Relaxed point defects in CdAl2Te4 (I-4)

Each is one defect in a periodic cell, named by the atoms that it adds and removes. Nearby atoms may have rearranged, and its site needn't be the most stable one. Unless it was free, the lattice is the bulk crystal's, which may come from another functional.

Be in place of one Al atom (Al15BeCd8Te32, charge +1), loosely relaxed in r2SCAN+rVV10:
56
Lattice="-12.3894 0 0 0 -12.3894 0 -6.1947 -6.1947 11.7733" pbc="T T T"
Cd -12.397 -12.38 0.018
Al -3.114 -9.32 0.08
Cd -6.201 -6.185 0.094
Al -9.292 -3.069 0.113
Te -10.648 -10.804 1.582
Te -1.653 -7.734 1.576
Te -10.749 -4.68 1.605
Te -1.738 -1.6 1.57
Te -4.526 -10.857 1.68
Te -7.923 -7.779 1.663
Te -4.445 -4.625 1.665
Te -7.84 -1.525 1.676
Al -12.393 -9.322 2.876
Al -12.397 -3.081 2.885
Al -6.235 -9.316 2.976
Al -6.134 -3.071 2.964
Te -10.933 -13.753 4.18
Te -13.865 -11.011 4.203
Te -10.938 -7.642 4.331
Te -4.689 -7.607 4.257
Te -13.875 -4.755 4.324
Te -7.683 -4.769 4.257
Te -4.643 -13.732 4.357
Te -7.752 -11.03 4.357
Be -12.405 -12.399 5.48
Cd -3.058 -9.33 5.805
Cd -3.209 -3.22 5.849
Cd -9.341 -3.045 5.774
Cd -9.229 -9.195 5.865
Al -6.197 -6.202 5.884
Al -6.202 -12.388 6.007
Al -12.408 -6.198 5.964
Te -7.641 -13.98 7.531
Te -13.387 -13.519 7.474
Te -11.372 -11.254 7.46
Te -4.745 -10.819 7.535
Te -13.824 -7.744 7.521
Te -10.949 -4.657 7.489
Te -7.557 -7.73 7.574
Te -4.837 -4.685 7.582
Al -9.432 -12.54 8.809
Al -15.34 -12.244 8.823
Al -9.295 -6.189 8.834
Al -15.485 -6.213 8.861
Te -16.862 -14.03 10.036
Te -7.913 -10.754 10.03
Te -13.939 -16.853 10.09
Te -10.836 -7.927 10.078
Te -7.807 -16.888 10.197
Te -16.991 -7.89 10.214
Te -10.888 -14.166 10.266
Te -13.908 -10.592 10.274
Cd -6.195 -12.395 11.605
Al -15.452 -15.466 11.736
Al -9.324 -9.323 11.727
Cd -12.376 -6.198 11.717

Be in place of one Al atom (Al15BeCd8Te32, atomic moments summing to 0.6 μB), loosely relaxed in r2SCAN+rVV10:
56
Lattice="-12.3894 0 0 0 -12.3894 0 -6.1947 -6.1947 11.7733" pbc="T T T"
Al -3.11 -9.296 0.005
Al -9.301 -3.097 0.008
Al -3.112 -3.096 -0.001
Te -10.675 -10.843 1.615
Te -4.478 -10.835 1.647
Te -7.884 -7.775 1.621
Te -1.669 -7.797 1.614
Te -10.714 -4.601 1.633
Te -4.498 -4.623 1.631
Te -7.898 -1.571 1.634
Te -1.7 -1.559 1.611
Al -12.392 -9.346 2.961
Al -6.192 -9.301 2.95
Al -6.195 -3.099 2.957
Al -12.385 -3.048 2.981
Te -4.679 -13.788 4.28
Te -7.719 -10.991 4.277
Te -10.875 -7.6 4.251
Te -4.675 -7.597 4.27
Te -13.919 -4.784 4.256
Te -7.723 -4.791 4.276
Te -10.98 -13.712 4.368
Te -13.796 -11.049 4.368
Cd -9.328 -15.431 5.836
Cd -3.08 -9.345 5.835
Cd -15.433 -15.439 5.913
Be -12.414 -12.393 5.887
Al -6.204 -12.393 5.905
Cd -9.344 -9.318 5.904
Al -12.4 -6.198 5.869
Al -6.202 -6.197 5.895
Te -13.71 -13.826 7.414
Te -11.05 -10.969 7.391
Te -7.602 -13.927 7.519
Te -4.788 -10.866 7.51
Te -13.788 -7.735 7.488
Te -7.601 -7.74 7.505
Te -10.99 -4.672 7.484
Te -4.778 -4.663 7.493
Al -15.435 -12.404 8.771
Al -9.34 -12.386 8.779
Al -15.476 -6.197 8.807
Al -9.309 -6.207 8.802
Te -13.959 -16.879 10.133
Te -7.799 -16.895 10.139
Te -16.973 -14.07 10.14
Te -7.811 -10.703 10.138
Te -16.997 -7.889 10.144
Te -10.834 -7.909 10.135
Te -10.822 -14.095 10.153
Te -13.963 -10.681 10.15
Cd -6.195 -12.384 11.748
Cd -12.392 -18.576 11.771
Al -15.485 -15.492 11.77
Cd -12.391 -12.387 11.761
Cd -6.196 -6.188 11.751
